Relaxed structures from a DFT study of these cases:
- an O vacancy with added 2 H near the interface of HfO2 on Si(001)
- an O vacancy near the interface of HfO2 on Si(001)

They can include metastable forms and reference structures, such as a clean host or a free molecule. Learned potentials proposed many of the starting structures, and made any amorphous part.

A periodic cell (H6Hf39O89Si104, charge +2), relaxed in r2SCAN:
238
Lattice="10.8885 0 0 0 10.8885 0 -0.3885 -0.5417 31.6355" pbc="T T T"
O 1.331 9.358 0.147
O 1.215 4.158 0.231
Si 7.634 8.358 0.383
Si 0.158 10.482 0.424
Si 5.339 10.673 0.435
Si 2.414 3.069 0.538
Si 7.436 3.17 0.72
Si 5.82 4.965 0.727
Si -0.004 5.182 0.651
Si 2.381 8.216 0.689
Si 1.241 1.317 1.683
Si 9.318 9.47 1.693
Si 6.528 1.322 1.823
Si 9.31 4.014 1.906
Si 3.971 4.102 1.932
Si 6.694 6.783 1.897
Si 3.918 9.483 1.894
Si 1.138 6.743 1.974
Si 8.01 -0.022 3.107
Si 10.731 2.606 3.146
Si 2.555 0.018 3.183
Si 5.29 8.12 3.235
Si 10.626 8.149 3.205
Si 5.221 2.651 3.279
Si 2.59 5.444 3.279
Si 8.063 5.462 3.286
Si 9.358 1.304 4.538
Si 1.194 4.018 4.537
Si 1.159 9.524 4.522
Si 6.669 9.517 4.534
Si 3.881 1.316 4.634
Si 6.638 4.06 4.568
Si 3.919 6.806 4.63
Si 9.386 6.799 4.658
Si 5.3 -0.036 5.929
Si 10.706 -0.03 5.925
Si 8.017 2.694 5.908
Si 10.767 5.404 5.938
Si 2.529 8.177 5.925
Si 7.995 8.17 5.949
Si 2.534 2.7 5.958
Si 5.285 5.421 5.952
Si 1.17 1.337 7.297
Si 6.653 1.342 7.293
Si 3.916 4.065 7.31
Si 9.378 4.055 7.278
Si 1.217 6.783 7.313
Si 6.644 6.803 7.302
Si 3.918 9.51 7.286
Si 9.362 9.511 7.316
Si 2.561 -0.01 8.633
Si 8.028 5.437 8.627
Si 8.007 -0.012 8.676
Si 5.291 2.708 8.659
Si 10.726 2.711 8.663
Si 2.581 5.432 8.688
Si 10.727 8.146 8.664
Si 5.268 8.15 8.659
Si 3.898 1.354 10.007
Si 9.375 1.358 10.03
Si 1.209 4.059 10.038
Si 6.669 4.098 9.993
Si 9.378 6.771 10.026
Si 1.222 9.513 10.004
Si 6.616 9.521 10.028
Si 3.951 6.788 10.054
Si -0.109 0.011 11.363
Si 5.246 0.018 11.38
Si 2.566 2.7 11.414
Si 8.03 2.763 11.359
Si -0.125 5.435 11.404
Si 5.323 5.416 11.405
Si 7.968 8.113 11.354
Si 2.575 8.162 11.38
Si 9.371 9.502 12.602
Si 6.582 1.476 12.674
Si 1.216 1.35 12.817
Si 3.954 4.057 12.764
Si 9.414 4.071 12.768
Si 1.277 6.773 12.767
Si 6.655 6.769 12.81
Si 3.889 9.543 12.759
Si 7.997 0.06 13.813
Si 10.711 8.156 13.983
Si 5.225 8.159 14.098
Si 2.583 0.005 14.21
Si -0.081 2.782 14.187
Si 5.273 2.75 14.217
Si 2.673 5.413 14.171
Si 8.069 5.394 14.166
Si 6.674 9.641 15.181
Si 9.268 1.347 15.265
Si 1.156 9.433 15.428
Si 9.531 6.738 15.454
Si 3.922 1.364 15.647
Si 1.387 4.045 15.623
Si 6.676 4.137 15.629
Si 3.982 6.814 15.629
Si 8.103 8.306 16.374
Si 10.331 10.604 16.506
Si 7.733 2.342 16.746
Si 2.027 7.65 16.69
Si 5.557 0.056 16.782
Si 0.419 5.848 16.804
Si 3.15 3.153 17.011
Si 5.819 5.971 16.967
O 6.869 7.436 17.194
O 9.16 9.476 17.176
O 6.64 1.208 17.354
O 10.574 0.452 17.987
H 8.435 2.843 17.963
O 5.065 9.932 18.04
H 2.191 8.136 18.081
O 0.117 5.443 18.377
O 2.529 2.431 18.494
O 5.714 5.933 18.624
H 6.365 2.699 18.971
Hf 5.918 8.051 19.118
Hf 9.223 10.267 19.227
O 7.673 9.011 19.329
Hf 0.966 1.469 19.395
H 1.819 4.73 19.518
O 1.676 10.386 19.506
O 5.939 3.265 19.629
O 3.86 7.939 19.619
Hf 3.645 10.047 19.688
O 10.548 2.911 19.798
O 8.513 6.234 19.783
O 8.061 0.913 19.867
O 4.523 1.045 20.022
Hf 10.03 4.923 20.032
Hf 3.914 3.075 20.168
O 2.524 4.681 20.183
O 10.096 8.789 20.229
Hf 6.797 5.096 20.453
O 8.412 3.811 20.635
O 10.465 0.425 20.738
O 5.4 9.576 20.708
O 6.501 7.202 20.84
Hf 6.355 0.513 20.915
O 2.055 2.025 21.044
O 4.768 4.998 21.042
Hf 3.299 6.665 21.154
Hf 8.43 7.892 21.177
Hf 9.166 2.038 21.362
Hf 0.813 9.618 21.449
O 0.437 5.234 21.508
O 1.494 7.667 21.546
O 2.902 10.096 21.611
O 7.582 9.89 21.854
O 7.241 1.888 22.148
O 3.993 2.867 22.216
O 9.162 6.296 22.312
Hf 1.628 3.735 22.381
O 4.362 7.596 22.424
O 6.872 4.97 22.486
O -0.272 2.819 22.584
O 5.217 0.357 22.72
Hf 3.183 0.816 22.797
O 10.123 8.702 22.752
O 2.961 5.38 22.871
Hf 5.682 8.994 22.868
Hf 0.171 6.744 22.987
O 1.025 -0.257 23.242
Hf 4.995 4.529 23.224
O 7.468 7.955 23.252
O 9.172 0.755 23.373
O 1.994 2.218 23.709
Hf 8.617 9.738 23.768
Hf 7.849 5.985 24.028
Hf 0.142 1.437 24.12
Hf 6.779 1.46 24.123
O 0.837 5 24.057
O 5.95 3.212 24.338
O 1.611 7.71 24.317
O 6.723 10.311 24.432
O 3.27 -0.267 24.526
O 5.746 5.988 24.516
O 9.915 6.64 24.796
O 4.961 8.588 24.791
Hf 2.601 5.979 24.962
O 3.664 4.238 25.068
O 8.533 4.402 25.213
Hf 1.635 9.536 25.322
O 0.235 2.835 25.545
O 5.137 1.316 25.623
O 8.924 9.615 25.709
O 0.694 0.366 25.794
O 7.997 1.502 25.765
Hf 10.506 4.78 25.782
O 7.662 7.05 25.827
Hf 4.742 10.265 25.972
Hf 5.69 7.232 26.14
Hf 4.379 2.992 26.424
O 1.408 5.666 26.538
O 3.658 6.831 26.466
Hf 9.421 7.748 26.597
O 0.364 8.654 26.738
O 3.027 9.482 26.82
Hf 7.806 3.27 26.893
O 5.95 4.174 26.878
O 6.22 9.18 27.054
Hf 8.011 -0.155 27.343
O 2.512 2.687 27.343
Hf 0.484 1.81 27.387
O 9.788 3.378 27.364
O 9.885 5.971 27.501
O 9.813 0.492 27.881
O 4.487 0.292 27.976
O 7.094 1.669 28.027
Hf 2.372 6.69 28.144
O 6.135 6.714 28.121
O 8.905 8.889 28.212
O 1.427 0.213 28.553
O 3.694 5.268 28.647
O 4.747 2.928 28.745
O 7.827 4.298 28.749
Hf -0.078 9.717 28.744
Hf 5.859 4.867 28.901
Hf 3.112 9.929 28.896
Hf 10.119 4.624 29.043
O 1.619 8.467 29.026
O 0.543 2.97 29.097
O 6.925 -0.472 29.198
Hf 2.516 3.615 29.171
O 1.219 5.374 29.165
O 4.313 8.353 29.177
Hf 6.318 8.455 29.224
Hf 5.641 1.15 29.316
O 7.475 7.335 30.48
O 10.201 10.256 30.535
O 4.388 -0.109 30.62
O 2.8 2.412 30.734
O 5.344 4.854 30.795
H 7.219 2.291 30.859
O 9.79 5.13 30.912
H 2.644 7.002 31.161
O 6.053 8.976 31.538

A periodic cell (H6Hf39O89Si104, charge +3, net moment 1 μB), relaxed in r2SCAN:
238
Lattice="10.8885 0 0 0 10.8885 0 -0.3885 -0.5417 31.6355" pbc="T T T"
O 1.315 9.357 0.144
O 1.211 4.157 0.233
Si 7.628 8.349 0.391
Si 0.146 10.483 0.433
Si 5.329 10.659 0.436
Si 2.408 3.068 0.547
Si 7.426 3.166 0.721
Si 5.812 4.96 0.732
Si -0.007 5.181 0.656
Si 2.366 8.216 0.689
Si 1.231 1.318 1.687
Si 9.306 9.47 1.697
Si 6.515 1.318 1.818
Si 9.3 4.013 1.904
Si 3.961 4.105 1.938
Si 6.683 6.779 1.902
Si 3.903 9.481 1.895
Si 1.128 6.744 1.979
Si 7.996 -0.021 3.107
Si 10.719 2.607 3.146
Si 2.543 0.018 3.183
Si 5.277 8.12 3.235
Si 10.614 8.15 3.207
Si 5.211 2.649 3.277
Si 2.579 5.447 3.283
Si 8.054 5.46 3.286
Si 9.343 1.308 4.536
Si 1.18 4.022 4.535
Si 1.146 9.527 4.522
Si 6.654 9.52 4.532
Si 3.868 1.318 4.632
Si 6.626 4.061 4.566
Si 3.906 6.81 4.631
Si 9.372 6.801 4.657
Si 5.286 -0.033 5.926
Si 10.692 -0.026 5.921
Si 8.003 2.698 5.906
Si 5.273 5.425 5.949
Si 10.753 5.408 5.936
Si 2.515 8.182 5.924
Si 7.98 8.174 5.945
Si 2.519 2.703 5.953
Si 1.154 1.343 7.292
Si 6.637 1.348 7.289
Si 3.899 4.07 7.302
Si 9.362 4.062 7.275
Si 1.201 6.789 7.309
Si 6.628 6.81 7.298
Si 3.902 9.517 7.283
Si 9.345 9.517 7.309
Si 2.544 -0.002 8.627
Si 8.012 5.446 8.622
Si 7.991 -0.006 8.669
Si 5.273 2.716 8.651
Si 10.711 2.718 8.657
Si 2.565 5.438 8.68
Si 5.253 8.159 8.654
Si 10.709 8.153 8.657
Si 3.881 1.363 9.999
Si 9.357 1.366 10.02
Si 1.19 4.07 10.031
Si 6.647 4.109 9.984
Si 3.934 6.794 10.044
Si 9.36 6.783 10.021
Si 1.203 9.522 9.995
Si 6.601 9.531 10.022
Si 8.008 2.773 11.342
Si -0.133 0.017 11.354
Si 5.23 0.03 11.371
Si 2.549 2.711 11.405
Si 5.305 5.431 11.401
Si 10.746 5.448 11.395
Si 7.95 8.124 11.35
Si 2.554 8.166 11.364
Si 9.351 9.512 12.602
Si 6.568 1.49 12.662
Si 9.38 4.091 12.749
Si 3.874 9.542 12.737
Si 1.195 1.362 12.799
Si 3.93 4.072 12.757
Si 1.255 6.791 12.758
Si 6.634 6.786 12.808
Si 7.975 0.073 13.807
Si 10.693 8.168 13.985
Si 5.204 8.174 14.099
Si 2.543 -0.017 14.171
Si -0.135 2.779 14.152
Si 5.272 2.785 14.2
Si 2.659 5.441 14.162
Si 8.05 5.418 14.162
Si 6.657 9.656 15.181
Si 9.237 1.359 15.265
Si 1.134 9.441 15.436
Si 9.507 6.759 15.462
Si 3.957 1.302 15.56
Si 1.269 4.121 15.568
Si 6.67 4.163 15.638
Si 3.958 6.837 15.64
Si 8.089 8.333 16.376
Si 10.318 -0.258 16.505
Si 2.004 7.67 16.713
Si 5.565 0.066 16.798
Si 7.725 2.37 16.756
Si 2.87 2.927 16.817
Si 0.368 5.892 16.859
Si 5.821 6.022 16.974
O 6.851 7.462 17.196
O 9.145 9.502 17.173
O 6.618 1.243 17.36
O 10.562 0.48 17.984
H 8.433 2.859 17.97
H 2.175 8.161 18.1
O 5.054 9.976 18.063
O 2.522 2.448 18.398
O 0.094 5.457 18.423
O 5.683 5.965 18.627
H 6.317 2.691 18.952
Hf 5.902 8.07 19.149
Hf 9.219 10.281 19.222
H 1.949 4.889 19.278
O 7.671 9.021 19.325
Hf 0.945 1.513 19.404
O 5.879 3.329 19.531
O 1.687 10.451 19.504
O 3.843 7.979 19.632
Hf 3.639 10.086 19.71
O 10.491 2.919 19.796
O 2.763 4.875 19.807
O 8.51 6.229 19.758
O 8.065 0.92 19.877
O 4.52 1.084 20.083
Hf 10.046 4.939 20.122
Hf 3.901 3.143 20.242
O 10.115 8.806 20.197
Hf 6.8 5.099 20.446
O 8.399 3.821 20.656
O 5.387 9.577 20.729
O 10.485 0.448 20.751
O 6.513 7.207 20.847
Hf 6.371 0.492 20.931
O 2.035 2.241 20.967
O 4.787 4.958 21.095
Hf 3.267 6.644 21.128
Hf 8.476 7.865 21.153
Hf 9.164 2.05 21.376
O 0.635 5.18 21.478
O 1.502 7.683 21.535
Hf 0.785 9.619 21.471
O 2.854 10.159 21.634
O 7.599 9.858 21.847
O 7.233 1.89 22.142
O 9.274 6.202 22.201
O 3.957 2.872 22.288
O 4.371 7.576 22.392
Hf 1.658 3.694 22.548
O 6.903 4.985 22.485
O -0.274 2.798 22.628
O 5.261 0.331 22.748
O 10.106 8.627 22.696
Hf 3.263 0.781 22.861
O 2.979 5.382 22.883
Hf 5.721 8.921 22.857
Hf 0.232 6.707 22.974
O 7.528 7.893 23.223
O 0.92 -0.378 23.331
Hf 5.032 4.525 23.253
O 9.133 0.737 23.376
O 1.975 2.087 23.74
Hf 8.638 9.696 23.765
Hf 7.892 5.951 24.031
Hf 6.818 1.425 24.13
O 0.859 4.97 24.089
Hf 0.098 1.375 24.164
O 5.997 3.186 24.325
O 1.627 7.675 24.319
O 6.767 10.265 24.428
O 3.282 -0.324 24.523
O 5.787 5.963 24.534
O 9.928 6.61 24.762
O 4.996 8.556 24.784
Hf 2.635 5.972 24.994
O 3.672 4.2 25.069
O 8.555 4.378 25.226
Hf 1.622 9.509 25.329
O 5.141 1.285 25.603
O 0.24 2.81 25.55
O 8.971 9.602 25.701
O 0.719 0.353 25.835
O 8.027 1.475 25.778
Hf 10.522 4.759 25.805
O 7.695 7.04 25.814
Hf 4.757 10.23 25.979
Hf 5.729 7.214 26.155
Hf 4.393 2.956 26.443
O 3.694 6.818 26.478
O 1.434 5.661 26.553
Hf 9.448 7.734 26.602
O 0.389 8.621 26.739
O 3.038 9.466 26.82
Hf 7.824 3.248 26.913
O 5.964 4.143 26.882
O 6.235 9.155 27.056
Hf 8.034 -0.174 27.351
Hf 0.502 1.798 27.41
O 2.527 2.672 27.355
O 9.81 3.366 27.379
O 9.903 5.955 27.501
O 9.827 0.479 27.896
O 4.506 0.273 27.972
O 7.108 1.643 28.031
O 6.164 6.693 28.128
Hf 2.411 6.69 28.172
O 8.931 8.872 28.207
O 1.439 0.202 28.576
O 3.72 5.249 28.649
O 4.763 2.903 28.753
O 7.841 4.276 28.755
Hf -0.069 9.706 28.773
Hf 5.875 4.845 28.911
Hf 3.119 9.919 28.897
O 1.622 8.461 29.037
O 0.563 2.966 29.113
Hf 10.148 4.619 29.058
O 6.935 -0.5 29.198
Hf 2.536 3.607 29.186
O 1.244 5.372 29.176
O 4.295 8.307 29.154
Hf 6.306 8.434 29.24
Hf 5.658 1.125 29.325
O 7.473 7.325 30.487
O 10.187 10.262 30.543
O 4.387 -0.139 30.606
O 2.808 2.406 30.749
O 5.347 4.847 30.797
H 7.204 2.289 30.856
O 9.794 5.136 30.914
H 2.632 7.001 31.163
O 6.038 8.957 31.535

A periodic cell (H6Hf39O89Si104, charge +2), relaxed in r2SCAN:
238
Lattice="10.8885 0 0 0 10.8885 0 -0.3885 -0.5417 31.6355" pbc="T T T"
O 1.242 9.273 0.148
O 1.168 4.083 0.253
Si 7.594 8.306 0.378
Si 0.128 10.452 0.43
Si 5.316 10.649 0.437
Si 2.399 3.025 0.519
Si 7.4 3.131 0.717
Si 5.778 4.923 0.729
Si 10.869 5.139 0.672
Si 2.334 8.168 0.668
Si 1.226 1.264 1.674
Si 9.279 9.416 1.669
Si 6.503 1.275 1.817
Si 3.936 4.045 1.93
Si 9.273 3.963 1.893
Si 6.657 6.73 1.895
Si 3.875 9.435 1.864
Si 1.124 6.687 1.98
Si 10.685 2.534 3.117
Si 7.962 10.792 3.087
Si 2.51 -0.053 3.167
Si 5.229 8.053 3.209
Si 10.577 8.082 3.176
Si 5.174 2.58 3.26
Si 2.548 5.369 3.275
Si 8.013 5.393 3.274
Si 9.309 1.227 4.505
Si 1.138 3.939 4.508
Si 6.583 3.982 4.542
Si 1.105 9.448 4.491
Si 6.612 9.441 4.502
Si 3.835 1.238 4.608
Si 3.869 6.73 4.608
Si 9.338 6.729 4.629
Si 2.468 2.608 5.918
Si 7.951 2.6 5.868
Si 5.215 5.324 5.918
Si 10.701 5.315 5.9
Si 2.459 8.085 5.887
Si 7.928 8.081 5.912
Si 5.237 10.761 5.895
Si 10.64 10.767 5.887
Si 1.104 1.24 7.246
Si 9.306 3.961 7.227
Si 6.57 6.699 7.247
Si 3.849 9.41 7.236
Si 6.587 1.243 7.251
Si 3.839 3.964 7.273
Si 1.145 6.687 7.269
Si 9.292 9.417 7.275
Si 2.478 -0.125 8.571
Si 7.925 -0.12 8.631
Si 5.206 2.588 8.61
Si 10.644 2.602 8.595
Si 2.487 5.321 8.641
Si 7.936 5.324 8.565
Si 5.184 8.03 8.593
Si 10.643 8.033 8.616
Si 3.816 1.213 9.947
Si 6.581 3.978 9.93
Si 1.141 9.403 9.944
Si 9.3 1.252 9.965
Si 1.098 3.946 9.979
Si 3.861 6.674 9.988
Si 9.269 6.659 9.957
Si 6.535 9.38 9.957
Si 5.147 -0.167 11.303
Si 10.675 -0.119 11.293
Si 2.457 2.56 11.314
Si 7.939 2.636 11.288
Si 5.229 5.299 11.325
Si 10.607 5.3 11.329
Si 2.478 8.034 11.313
Si 7.877 7.99 11.306
Si 6.53 1.259 12.539
Si 3.845 3.913 12.629
Si 1.099 6.67 12.639
Si 9.278 9.383 12.557
Si 1.113 1.217 12.725
Si 9.254 3.965 12.738
Si 6.557 6.634 12.746
Si 3.815 9.357 12.722
Si 7.902 -0.103 13.803
Si 2.478 5.275 13.945
Si 10.59 8.038 13.946
Si 5.207 2.543 13.976
Si 2.456 -0.172 14.096
Si 10.637 2.603 14.075
Si 5.163 7.976 14.091
Si 7.903 5.291 14.171
Si 6.619 9.45 15.194
Si 9.159 1.212 15.261
Si 3.902 1.158 15.401
Si 1.136 3.98 15.412
Si 3.762 6.58 15.435
Si 9.362 6.676 15.433
Si 1.054 9.32 15.39
Si 6.477 3.869 15.472
Si 2.95 2.972 16.508
Si 10.305 10.547 16.538
Si 4.6 4.712 16.631
Si 1.941 7.513 16.592
Si 8.055 8.248 16.556
Si 5.507 -0.045 16.698
Si 7.617 2.243 16.722
Si 0.285 5.791 16.673
O 9.163 9.447 17.245
O 6.571 1.076 17.306
O 6.957 7.561 17.553
H 8.3 2.843 17.898
O 10.656 0.439 17.968
H 2.237 7.874 18.003
O 4.971 9.926 17.969
O 2.701 2.399 18.196
O 0.033 5.417 18.226
O 4.709 4.947 18.353
H 3.47 1.813 18.467
H 4.159 5.712 18.586
Hf 6.045 8.298 19.168
Hf 9.337 10.33 19.315
Hf 1.053 1.494 19.47
O 7.812 9.124 19.482
O 1.746 10.399 19.511
O 3.99 7.959 19.619
O -0.233 2.919 19.698
Hf 3.714 10.108 19.724
O 4.403 1.213 19.789
O 8.183 0.983 19.937
O 8.686 6.192 19.931
Hf 10.234 4.929 20.006
O 6.128 3.113 20.175
Hf 4.094 3.378 20.338
O 10.184 8.855 20.361
O 2.62 4.745 20.521
O 5.568 9.881 20.616
Hf 7.028 5.003 20.705
O 6.608 7.153 20.686
O 10.623 0.497 20.763
Hf 6.336 1.026 20.806
O 8.679 3.84 20.81
O 2.186 2.137 21.003
O 4.967 5.19 21.153
Hf 8.462 7.956 21.233
Hf 3.417 6.759 21.251
Hf 9.305 2.049 21.473
Hf 0.933 9.681 21.531
O 0.456 5.389 21.58
O 1.614 7.766 21.634
O 3.021 10.196 21.635
O 7.694 9.99 21.938
O 7.408 1.996 22.269
O 4.101 3.017 22.314
Hf 1.763 3.934 22.343
O 4.55 7.82 22.372
O 9.217 6.462 22.472
O 5.29 0.587 22.646
O -0.1 2.914 22.555
O 7.032 4.967 22.661
Hf 3.251 0.946 22.829
O 10.289 8.855 22.902
Hf 5.79 9.275 22.865
O 3.117 5.571 23.003
Hf 0.243 6.864 23.06
O 1.186 -0.093 23.256
O 7.501 8.066 23.276
O 9.369 0.847 23.403
Hf 5.076 4.66 23.358
O 2.125 2.385 23.715
Hf 8.712 9.861 23.78
Hf 0.299 1.603 24.146
O 0.936 5.141 24.108
Hf 7.961 6.13 24.132
Hf 6.843 1.599 24.196
O 1.706 7.838 24.38
O 6.767 -0.417 24.451
O 3.387 -0.155 24.532
O 5.984 3.329 24.499
O 5.844 6.114 24.574
O 5.063 8.715 24.809
O 10.014 6.759 24.892
Hf 2.672 6.116 25.05
O 3.75 4.387 25.156
O 8.628 4.524 25.304
Hf 1.714 9.667 25.341
O 0.344 2.976 25.588
O 5.213 1.408 25.69
O 0.8 0.508 25.818
O 8.084 1.621 25.801
Hf -0.28 4.91 25.849
O 8.919 9.716 25.759
O 7.743 7.179 25.902
Hf 4.816 10.366 26.005
Hf 5.761 7.369 26.164
Hf 4.49 3.108 26.466
O 3.743 6.979 26.53
O 1.493 5.792 26.634
Hf 9.505 7.871 26.653
O 0.412 8.833 26.753
O 3.083 9.607 26.837
Hf 7.909 3.366 26.956
O 6.06 4.274 26.959
O 6.271 9.276 27.114
Hf 8.086 -0.077 27.398
Hf 0.572 1.925 27.416
O 2.609 2.778 27.372
O 9.891 3.494 27.42
O 9.975 6.097 27.577
O 9.89 0.607 27.904
O 4.562 0.36 28.023
O 7.167 1.739 28.075
O 6.196 6.804 28.141
Hf 2.522 6.805 28.242
O 8.985 9.005 28.267
O 1.5 0.326 28.597
O 3.811 5.332 28.646
O 4.834 2.996 28.784
O 7.917 4.372 28.816
Hf -0.012 9.831 28.766
Hf 3.153 10.034 28.911
Hf 5.97 4.965 28.952
O 0.657 3.075 29.124
Hf 10.254 4.734 29.087
O 1.657 8.579 29.058
Hf 2.637 3.691 29.197
O 4.282 8.356 29.15
Hf 6.298 8.522 29.25
O 6.973 -0.419 29.264
O 1.349 5.468 29.255
Hf 5.719 1.219 29.357
O 7.416 7.295 30.47
O 4.401 -0.109 30.628
O 10.22 10.327 30.559
O 2.831 2.423 30.741
O 5.3 4.853 30.816
H 7.221 2.267 30.861
O 9.815 5.169 30.95
H 2.606 6.966 31.14
O 6.024 8.944 31.544

A periodic cell (H6Hf39O89Si104, charge +2), relaxed in r2SCAN:
238
Lattice="10.8885 0 0 0 10.8885 0 -0.3885 -0.5417 31.6355" pbc="T T T"
O 1.284 9.331 0.146
O 1.189 4.137 0.241
Si 7.619 8.342 0.389
Si 0.135 10.477 0.429
Si 5.327 10.666 0.428
Si 2.39 3.051 0.542
Si 7.414 3.156 0.723
Si 5.8 4.951 0.737
Si 10.864 5.168 0.654
Si 2.351 8.202 0.676
Si 1.22 1.3 1.686
Si 9.295 9.456 1.689
Si 6.508 1.306 1.818
Si 9.287 3.998 1.903
Si 3.946 4.085 1.929
Si 6.672 6.769 1.9
Si 3.893 9.47 1.873
Si 1.118 6.727 1.968
Si 7.98 -0.045 3.098
Si 10.701 2.583 3.138
Si 2.53 -0.005 3.173
Si 5.255 8.101 3.221
Si 10.599 8.129 3.191
Si 5.192 2.627 3.266
Si 2.56 5.421 3.268
Si 8.035 5.441 3.282
Si 9.325 1.28 4.522
Si 1.163 3.996 4.521
Si 1.129 9.5 4.504
Si 6.636 9.495 4.517
Si 3.853 1.293 4.62
Si 6.604 4.034 4.551
Si 3.884 6.782 4.611
Si 9.357 6.78 4.643
Si 5.265 -0.064 5.909
Si 10.669 -0.06 5.901
Si 2.498 2.674 5.938
Si 7.977 2.664 5.884
Si 5.241 5.388 5.926
Si 10.731 5.378 5.917
Si 2.49 8.146 5.9
Si 7.958 8.144 5.929
Si 9.336 4.027 7.244
Si 1.131 1.307 7.263
Si 6.616 1.311 7.27
Si 3.874 4.037 7.294
Si 1.177 6.756 7.287
Si 6.597 6.767 7.262
Si 3.878 9.476 7.252
Si 9.324 9.484 7.294
Si 2.515 -0.049 8.59
Si 5.249 2.668 8.633
Si 10.679 2.677 8.618
Si 7.973 5.399 8.581
Si 5.222 8.109 8.614
Si 10.684 8.112 8.637
Si 7.965 -0.043 8.653
Si 2.528 5.404 8.665
Si 3.853 1.299 9.964
Si 9.337 1.333 9.996
Si 1.141 4.025 9.997
Si 6.63 4.058 9.959
Si 9.309 6.737 9.971
Si 3.903 6.762 10.019
Si 1.181 9.486 9.97
Si 6.57 9.469 9.979
Si 5.194 -0.059 11.329
Si 10.728 -0.025 11.326
Si 2.506 2.649 11.339
Si 7.991 2.726 11.333
Si 10.659 5.389 11.345
Si 2.532 8.141 11.348
Si 7.919 8.075 11.316
Si 5.276 5.381 11.352
Si 6.555 1.375 12.589
Si 9.317 9.471 12.565
Si 3.894 3.996 12.663
Si 1.161 6.753 12.651
Si 1.172 1.316 12.766
Si 9.332 4.053 12.774
Si 6.604 6.727 12.763
Si 3.859 9.493 12.763
Si 7.944 -0.004 13.808
Si 10.653 8.133 13.934
Si 2.538 5.365 13.972
Si -0.144 2.724 14.139
Si 5.232 2.65 14.062
Si 5.21 8.09 14.093
Si 2.532 -0.016 14.178
Si 7.963 5.381 14.178
Si 9.225 1.307 15.249
Si 6.657 9.56 15.206
Si 3.809 6.702 15.428
Si 9.447 6.756 15.411
Si 1.108 9.417 15.381
Si 6.527 4.005 15.513
Si 1.298 4.068 15.509
Si 3.941 1.327 15.577
Si 10.354 -0.261 16.515
Si 8.127 8.327 16.488
Si 1.983 7.62 16.596
Si 7.672 2.319 16.693
Si 0.347 5.87 16.685
Si 5.551 0.022 16.768
Si 4.785 5.026 16.771
Si 3.063 3.138 16.868
O 9.207 9.517 17.214
O 6.632 1.164 17.336
O 7.075 7.616 17.491
H 8.362 2.897 17.884
O -0.209 0.489 17.968
H 2.279 8.018 17.993
O 5.057 9.938 18.045
O 0.055 5.456 18.231
O 5.271 5.808 18.263
O 2.664 2.564 18.419
H 6.489 2.734 19.044
H 4.778 5.484 19.037
Hf 5.977 8.128 19.062
Hf 9.308 10.311 19.25
Hf 1.111 1.493 19.398
O 7.681 9.19 19.473
O 1.749 10.39 19.515
O 6 3.39 19.556
O 3.896 7.916 19.636
O -0.22 2.883 19.786
Hf 3.707 10.035 19.757
O 8.15 0.972 19.87
O 8.683 6.208 19.889
O 4.619 1.044 20.044
Hf 10.21 4.892 19.956
Hf 3.985 3.126 20.31
O 10.132 8.811 20.272
O 2.528 4.528 20.54
Hf 6.989 5.061 20.583
O 10.565 0.448 20.731
O 8.572 3.802 20.665
O 6.591 7.12 20.669
O 5.452 9.553 20.753
Hf 6.447 0.48 20.915
O 4.878 5.065 20.918
O 2.201 1.962 21.055
Hf 3.316 6.628 21.188
Hf 8.46 7.923 21.191
Hf 9.248 2.027 21.393
Hf 0.874 9.642 21.486
O 0.396 5.337 21.554
O 1.543 7.698 21.604
O 2.964 10.093 21.66
O 7.625 9.947 21.935
O 7.295 1.904 22.145
O 4.204 2.856 22.29
Hf 1.663 3.839 22.328
O 9.146 6.389 22.436
O 4.466 7.564 22.403
O 6.927 4.969 22.547
O -0.197 2.851 22.569
O 5.285 0.367 22.739
Hf 3.253 0.852 22.813
O 10.165 8.767 22.804
Hf 5.671 9.034 22.927
O 3.077 5.402 22.958
Hf 0.179 6.804 23.035
O 1.089 -0.219 23.261
Hf 5.057 4.538 23.326
O 7.444 7.998 23.254
O 9.251 0.785 23.388
O 2.077 2.279 23.673
Hf 8.644 9.783 23.802
Hf 0.239 1.496 24.115
Hf 6.795 1.492 24.119
O 0.885 5.063 24.07
Hf 7.897 6.05 24.094
O 6.099 3.282 24.425
O 1.66 7.741 24.362
O 3.316 -0.249 24.536
O 6.735 10.348 24.524
O 5.794 6.022 24.566
O 4.958 8.604 24.827
O 9.961 6.687 24.86
Hf 2.642 6.005 25
O 3.737 4.26 25.135
O 8.583 4.453 25.242
Hf 1.675 9.574 25.341
O 5.125 1.374 25.596
O 0.304 2.881 25.555
O 8.953 9.644 25.745
O 0.739 0.411 25.804
O 8.023 1.524 25.766
Hf 10.556 4.814 25.808
O 7.692 7.119 25.863
Hf 4.79 10.312 25.981
Hf 5.71 7.267 26.183
Hf 4.394 3 26.506
O 3.686 6.858 26.513
O 1.445 5.683 26.578
Hf 9.464 7.784 26.64
O 0.395 8.705 26.767
O 3.066 9.519 26.832
Hf 7.822 3.291 26.868
O 5.97 4.198 26.926
O 6.235 9.201 27.091
Hf 8.04 -0.132 27.355
Hf 0.501 1.839 27.396
O 2.525 2.714 27.386
O 9.806 3.394 27.36
O 9.916 5.996 27.531
O 9.838 0.521 27.895
O 4.517 0.34 27.973
O 7.105 1.688 28.022
O 6.161 6.733 28.149
Hf 2.404 6.709 28.19
O 8.935 8.922 28.248
O 1.452 0.246 28.571
O 3.716 5.281 28.681
O 4.771 2.948 28.786
O 7.862 4.308 28.76
Hf -0.051 9.752 28.765
Hf 5.898 4.886 28.927
Hf 3.135 9.96 28.888
O 0.545 2.994 29.113
Hf 10.116 4.633 29.053
O 1.644 8.503 29.05
O 6.948 -0.45 29.223
Hf 2.517 3.643 29.208
O 1.235 5.395 29.204
O 4.323 8.368 29.184
Hf 6.326 8.479 29.243
Hf 5.676 1.171 29.333
O 7.47 7.324 30.489
O 10.197 10.294 30.549
O 4.397 -0.102 30.616
O 2.787 2.403 30.747
O 5.343 4.858 30.813
H 7.206 2.289 30.86
O 9.773 5.133 30.923
H 2.617 6.989 31.149
O 6.044 8.967 31.542
